Relaxed surfaces of MnFeOs2 (Cmcm)

Miller indices refer to the conventional cell with roughly a = 5.5 Å, b = 8.9 Å, c = 4.3 Å. A slab's termination, or an adsorbate's site, needn't be the most stable one. Unless it was free, the lattice is the bulk crystal's, which may come from another functional.

A (001) slab (6 Fe, 6 Mn and 12 Os atoms, net moment 2 μB), relaxed in r2SCAN:
24
Lattice="5.2434 0 0 -2.4016 4.6611 0 0 0 25.0684" pbc="T T F"
Mn -1.177 3.914 7.031
Fe 2.664 1.573 7.218
Os 0.054 1.576 7.28
Os 1.466 3.891 7.28
Os 1.376 0.774 9.305
Fe 0.173 3.091 9.322
Os 2.784 3.083 9.305
Mn 4.001 0.757 9.368
Os 0.061 1.601 11.479
Fe 2.65 1.581 11.472
Mn -1.198 3.927 11.475
Os 1.446 3.874 11.479
Mn 4.04 0.734 13.593
Os 1.396 0.787 13.589
Fe 0.191 3.08 13.596
Os 2.781 3.06 13.589
Fe 2.669 1.57 15.747
Mn -1.159 3.904 15.7
Os 0.058 1.578 15.763
Os 1.466 3.887 15.763
Os 1.376 0.77 17.788
Os 2.788 3.085 17.788
Fe 0.178 3.088 17.851
Mn 4.019 0.747 18.037

A (001) slab with N added as an adsorbate (18 Fe, 18 Mn, 1 N and 36 Os atoms, net moment 3.7 μB), relaxed in r2SCAN with the first 36 atoms held:
73
Lattice="-7.6451 4.6611 0 -0.4402 -9.3222 0 0 0 25.0684" pbc="T T F"
Mn -1.617 -5.408 5.781
Mn -4.019 -0.747 5.781
Mn -6.42 3.914 5.781
Os -0.386 -7.746 6.03
Os -4.218 -5.431 6.03
Fe -5.421 -3.088 5.968
Os -2.788 -3.085 6.03
Fe -0.178 -3.088 5.968
Os -6.619 -0.77 6.03
Os -1.376 -0.77 6.03
Os -5.189 1.576 6.03
Fe -2.58 1.573 5.968
Os -2.899 -6.239 8.055
Os -6.709 -3.887 8.055
Mn -4.084 -3.904 8.118
Os -1.466 -3.887 8.055
Fe -7.912 -1.57 8.072
Os -5.301 -1.578 8.055
Fe -2.669 -1.57 8.072
Mn -6.486 0.757 8.118
Os -3.867 0.774 8.055
Mn -1.242 0.757 8.118
Os -7.703 3.083 8.055
Fe -5.07 3.091 8.072
Os -0.379 -7.721 10.229
Os -4.237 -5.449 10.229
Mn -1.638 -5.395 10.225
Fe -5.435 -3.08 10.222
Os -2.781 -3.06 10.229
Fe -0.191 -3.08 10.222
Os -6.639 -0.787 10.229
Os -1.396 -0.787 10.229
Mn -4.04 -0.734 10.225
Os -5.183 1.601 10.229
Fe -2.593 1.581 10.222
Mn -6.441 3.927 10.225
Mn -1.637 -8.588 12.349
Os -2.9 -6.263 12.339
Os -6.684 -3.88 12.348
Mn -4.042 -3.93 12.35
Os -1.444 -3.876 12.339
Fe -7.887 -1.585 12.347
Os -5.295 -1.603 12.348
Mn -6.444 0.727 12.349
Os -3.841 0.781 12.335
Os -7.697 3.057 12.335
Fe -2.643 -1.586 12.352
Fe -5.044 3.076 12.352
Mn -1.591 -5.423 14.437
Mn -3.99 -0.763 14.447
Mn -6.392 3.897 14.447
Os -0.372 -7.756 14.528
Os -4.21 -5.435 14.524
Fe -5.424 -3.087 14.499
Os -2.781 -3.09 14.523
Fe -0.167 -3.093 14.487
Os -6.604 -0.779 14.529
Os -1.366 -0.778 14.507
Os -5.178 1.571 14.507
Fe -2.57 1.565 14.487
Os -2.869 -6.251 16.533
Os -1.44 -3.909 16.533
Os -3.829 0.773 16.534
Os -7.685 3.049 16.534
Os -6.752 -3.998 16.605
Fe -7.919 -1.566 16.594
Fe -2.588 -1.582 16.602
Os -5.222 -1.489 16.605
Fe -5.023 3.025 16.602
Mn -3.989 -3.962 16.822
Mn -6.449 0.744 16.768
Mn -1.214 0.731 16.768
N -5.437 -3.079 17.647

A (001) slab with N added as an adsorbate (18 Fe, 18 Mn, 1 N and 36 Os atoms, net moment 4.8 μB), relaxed in r2SCAN with the first 36 atoms held:
73
Lattice="-7.6451 4.6611 0 -0.4402 -9.3222 0 0 0 25.0684" pbc="T T F"
Mn -1.617 -5.408 5.781
Mn -4.019 -0.747 5.781
Mn -6.42 3.914 5.781
Os -0.386 -7.746 6.03
Os -4.218 -5.431 6.03
Fe -5.421 -3.088 5.968
Os -2.788 -3.085 6.03
Fe -0.178 -3.088 5.968
Os -6.619 -0.77 6.03
Os -1.376 -0.77 6.03
Os -5.189 1.576 6.03
Fe -2.58 1.573 5.968
Os -2.899 -6.239 8.055
Os -6.709 -3.887 8.055
Mn -4.084 -3.904 8.118
Os -1.466 -3.887 8.055
Fe -7.912 -1.57 8.072
Os -5.301 -1.578 8.055
Fe -2.669 -1.57 8.072
Mn -6.486 0.757 8.118
Os -3.867 0.774 8.055
Mn -1.242 0.757 8.118
Os -7.703 3.083 8.055
Fe -5.07 3.091 8.072
Os -0.379 -7.721 10.229
Os -4.237 -5.449 10.229
Mn -1.638 -5.395 10.225
Fe -5.435 -3.08 10.222
Os -2.781 -3.06 10.229
Fe -0.191 -3.08 10.222
Os -6.639 -0.787 10.229
Os -1.396 -0.787 10.229
Mn -4.04 -0.734 10.225
Os -5.183 1.601 10.229
Fe -2.593 1.581 10.222
Mn -6.441 3.927 10.225
Os -2.901 -6.265 12.342
Fe -5.491 -6.24 12.348
Os -6.692 -3.87 12.343
Mn -4.043 -3.929 12.341
Os -1.443 -3.873 12.343
Os -5.308 -1.601 12.343
Fe -2.652 -1.582 12.348
Os -3.846 0.784 12.334
Os -7.701 3.06 12.334
Fe -7.893 -1.581 12.35
Mn -6.444 0.732 12.355
Mn -1.2 0.732 12.355
Mn -4.006 -0.752 14.449
Mn -6.409 3.907 14.449
Os -0.376 -7.727 14.53
Os -4.223 -5.447 14.517
Mn -1.618 -5.406 14.463
Fe -5.411 -3.094 14.485
Os -2.776 -3.073 14.516
Fe -0.164 -3.092 14.485
Os -6.631 -0.787 14.531
Os -1.381 -0.787 14.504
Os -5.176 1.588 14.504
Fe -2.57 1.562 14.485
Os -6.693 -3.887 16.541
Os -5.294 -1.591 16.541
Os -3.857 0.731 16.536
Os -7.659 3.095 16.537
Os -2.956 -6.325 16.597
Os -1.415 -3.797 16.596
Fe -2.656 -1.573 16.603
Fe -5.061 3.083 16.604
Mn -4.088 -3.901 16.715
Fe -7.83 -1.62 16.732
Mn -1.21 0.685 16.718
Mn -6.406 0.763 16.719
N -1.61 -5.41 17.597

A (001) slab with O added as an adsorbate (18 Fe, 18 Mn, 1 O and 36 Os atoms, net moment 3.7 μB), relaxed in r2SCAN with the first 36 atoms held:
73
Lattice="-7.6451 4.6611 0 -0.4402 -9.3222 0 0 0 25.0684" pbc="T T F"
Mn -1.617 -5.408 5.781
Mn -4.019 -0.747 5.781
Mn -6.42 3.914 5.781
Os -0.386 -7.746 6.03
Os -4.218 -5.431 6.03
Fe -5.421 -3.088 5.968
Os -2.788 -3.085 6.03
Fe -0.178 -3.088 5.968
Os -6.619 -0.77 6.03
Os -1.376 -0.77 6.03
Os -5.189 1.576 6.03
Fe -2.58 1.573 5.968
Os -2.899 -6.239 8.055
Os -6.709 -3.887 8.055
Mn -4.084 -3.904 8.118
Os -1.466 -3.887 8.055
Fe -7.912 -1.57 8.072
Os -5.301 -1.578 8.055
Fe -2.669 -1.57 8.072
Mn -6.486 0.757 8.118
Os -3.867 0.774 8.055
Mn -1.242 0.757 8.118
Os -7.703 3.083 8.055
Fe -5.07 3.091 8.072
Os -0.379 -7.721 10.229
Os -4.237 -5.449 10.229
Mn -1.638 -5.395 10.225
Fe -5.435 -3.08 10.222
Os -2.781 -3.06 10.229
Fe -0.191 -3.08 10.222
Os -6.639 -0.787 10.229
Os -1.396 -0.787 10.229
Mn -4.04 -0.734 10.225
Os -5.183 1.601 10.229
Fe -2.593 1.581 10.222
Mn -6.441 3.927 10.225
Mn -1.635 -8.585 12.35
Os -2.901 -6.263 12.339
Os -6.683 -3.878 12.347
Mn -4.043 -3.929 12.346
Os -1.445 -3.875 12.339
Fe -7.887 -1.585 12.343
Os -5.297 -1.605 12.347
Mn -6.446 0.725 12.35
Os -3.841 0.781 12.337
Os -7.696 3.057 12.337
Fe -5.484 -6.245 12.353
Fe -2.644 -1.586 12.353
Mn -1.586 -5.426 14.434
Os -0.366 -7.754 14.533
Mn -6.83 -5.42 14.451
Os -4.206 -5.432 14.524
Fe -5.424 -3.087 14.504
Os -2.782 -3.094 14.524
Fe -0.17 -3.088 14.489
Os -6.602 -0.784 14.534
Mn -3.994 -0.768 14.451
Os -1.37 -0.774 14.5
Os -5.183 1.573 14.5
Fe -2.576 1.566 14.489
Os -2.869 -6.242 16.531
Os -1.449 -3.913 16.53
Os -3.851 0.747 16.53
Os -7.671 3.081 16.531
Os -6.754 -3.986 16.603
Fe -7.917 -1.566 16.593
Fe -2.582 -1.584 16.598
Os -5.232 -1.492 16.604
Fe -5.017 3.022 16.598
Mn -4.013 -3.947 16.825
Mn -6.456 0.745 16.767
Mn -1.217 0.737 16.766
O -5.413 -3.094 17.797

A (001) slab with O added as an adsorbate (18 Fe, 18 Mn, 1 O and 36 Os atoms, net moment 5.1 μB), relaxed in r2SCAN with the first 36 atoms held:
73
Lattice="-7.6451 4.6611 0 -0.4402 -9.3222 0 0 0 25.0684" pbc="T T F"
Mn -1.617 -5.408 5.781
Mn -4.019 -0.747 5.781
Mn -6.42 3.914 5.781
Os -0.386 -7.746 6.03
Os -4.218 -5.431 6.03
Fe -5.421 -3.088 5.968
Os -2.788 -3.085 6.03
Fe -0.178 -3.088 5.968
Os -6.619 -0.77 6.03
Os -1.376 -0.77 6.03
Os -5.189 1.576 6.03
Fe -2.58 1.573 5.968
Os -2.899 -6.239 8.055
Os -6.709 -3.887 8.055
Mn -4.084 -3.904 8.118
Os -1.466 -3.887 8.055
Fe -7.912 -1.57 8.072
Os -5.301 -1.578 8.055
Fe -2.669 -1.57 8.072
Mn -6.486 0.757 8.118
Os -3.867 0.774 8.055
Mn -1.242 0.757 8.118
Os -7.703 3.083 8.055
Fe -5.07 3.091 8.072
Os -0.379 -7.721 10.229
Os -4.237 -5.449 10.229
Mn -1.638 -5.395 10.225
Fe -5.435 -3.08 10.222
Os -2.781 -3.06 10.229
Fe -0.191 -3.08 10.222
Os -6.639 -0.787 10.229
Os -1.396 -0.787 10.229
Mn -4.04 -0.734 10.225
Os -5.183 1.601 10.229
Fe -2.593 1.581 10.222
Mn -6.441 3.927 10.225
Os -2.902 -6.265 12.34
Fe -5.49 -6.24 12.348
Os -6.691 -3.87 12.341
Mn -4.042 -3.929 12.34
Os -1.443 -3.873 12.34
Fe -7.894 -1.581 12.348
Os -5.308 -1.602 12.341
Fe -2.651 -1.584 12.348
Os -3.843 0.784 12.335
Os -7.701 3.057 12.335
Mn -6.443 0.731 12.356
Mn -1.199 0.732 12.356
Fe -3.005 -7.757 14.494
Os -0.369 -7.732 14.53
Os -4.214 -5.452 14.523
Mn -1.612 -5.411 14.463
Fe -5.409 -3.096 14.482
Os -2.767 -3.079 14.523
Fe -0.164 -3.098 14.494
Os -6.625 -0.792 14.53
Mn -4.007 -0.755 14.451
Os -1.382 -0.784 14.499
Os -5.179 1.588 14.499
Mn -6.408 3.907 14.451
Os -6.687 -3.888 16.54
Os -5.29 -1.597 16.54
Os -3.835 0.76 16.53
Os -7.675 3.061 16.53
Os -2.953 -6.32 16.594
Os -1.418 -3.803 16.594
Fe -2.652 -1.577 16.607
Fe -5.056 3.079 16.607
Mn -4.079 -3.907 16.71
Fe -7.839 -1.615 16.696
Mn -1.197 0.677 16.727
Mn -6.394 0.754 16.727
O -1.579 -5.431 17.742

A (001) slab (18 Fe, 18 Mn and 36 Os atoms, net moment 4.9 μB), relaxed in r2SCAN with the first 36 atoms held:
72
Lattice="-7.6451 4.6611 0 -0.4402 -9.3222 0 0 0 25.0684" pbc="T T F"
Mn -1.617 -5.408 5.781
Mn -4.019 -0.747 5.781
Mn -6.42 3.914 5.781
Os -0.386 -7.746 6.03
Os -4.218 -5.431 6.03
Fe -5.421 -3.088 5.968
Os -2.788 -3.085 6.03
Fe -0.178 -3.088 5.968
Os -6.619 -0.77 6.03
Os -1.376 -0.77 6.03
Os -5.189 1.576 6.03
Fe -2.58 1.573 5.968
Os -2.899 -6.239 8.055
Os -6.709 -3.887 8.055
Mn -4.084 -3.904 8.118
Os -1.466 -3.887 8.055
Fe -7.912 -1.57 8.072
Os -5.301 -1.578 8.055
Fe -2.669 -1.57 8.072
Mn -6.486 0.757 8.118
Os -3.867 0.774 8.055
Mn -1.242 0.757 8.118
Os -7.703 3.083 8.055
Fe -5.07 3.091 8.072
Os -0.379 -7.721 10.229
Os -4.237 -5.449 10.229
Mn -1.638 -5.395 10.225
Fe -5.435 -3.08 10.222
Os -2.781 -3.06 10.229
Fe -0.191 -3.08 10.222
Os -6.639 -0.787 10.229
Os -1.396 -0.787 10.229
Mn -4.04 -0.734 10.225
Os -5.183 1.601 10.229
Fe -2.593 1.581 10.222
Mn -6.441 3.927 10.225
Os -2.9 -6.262 12.34
Fe -5.489 -6.243 12.349
Os -6.689 -3.874 12.341
Mn -4.043 -3.929 12.344
Os -1.445 -3.875 12.34
Fe -7.891 -1.582 12.348
Os -5.303 -1.602 12.34
Fe -2.648 -1.583 12.349
Mn -6.445 0.733 12.344
Mn -1.201 0.732 12.343
Os -3.847 0.786 12.34
Os -7.703 3.06 12.34
Mn -1.597 -5.419 14.45
Fe -3.012 -7.752 14.495
Os -0.379 -7.745 14.515
Os -4.216 -5.436 14.516
Fe -5.415 -3.092 14.496
Os -2.783 -3.084 14.516
Fe -0.172 -3.094 14.495
Os -6.616 -0.777 14.515
Mn -3.999 -0.758 14.453
Os -1.374 -0.775 14.513
Os -5.184 1.577 14.513
Mn -6.401 3.903 14.453
Os -2.89 -6.238 16.54
Os -6.708 -3.897 16.54
Os -1.462 -3.896 16.539
Os -5.291 -1.574 16.541
Os -3.861 0.768 16.538
Os -7.695 3.081 16.539
Fe -7.901 -1.576 16.603
Fe -2.658 -1.574 16.604
Fe -5.061 3.085 16.604
Mn -4.065 -3.915 16.793
Mn -6.465 0.744 16.787
Mn -1.221 0.745 16.786
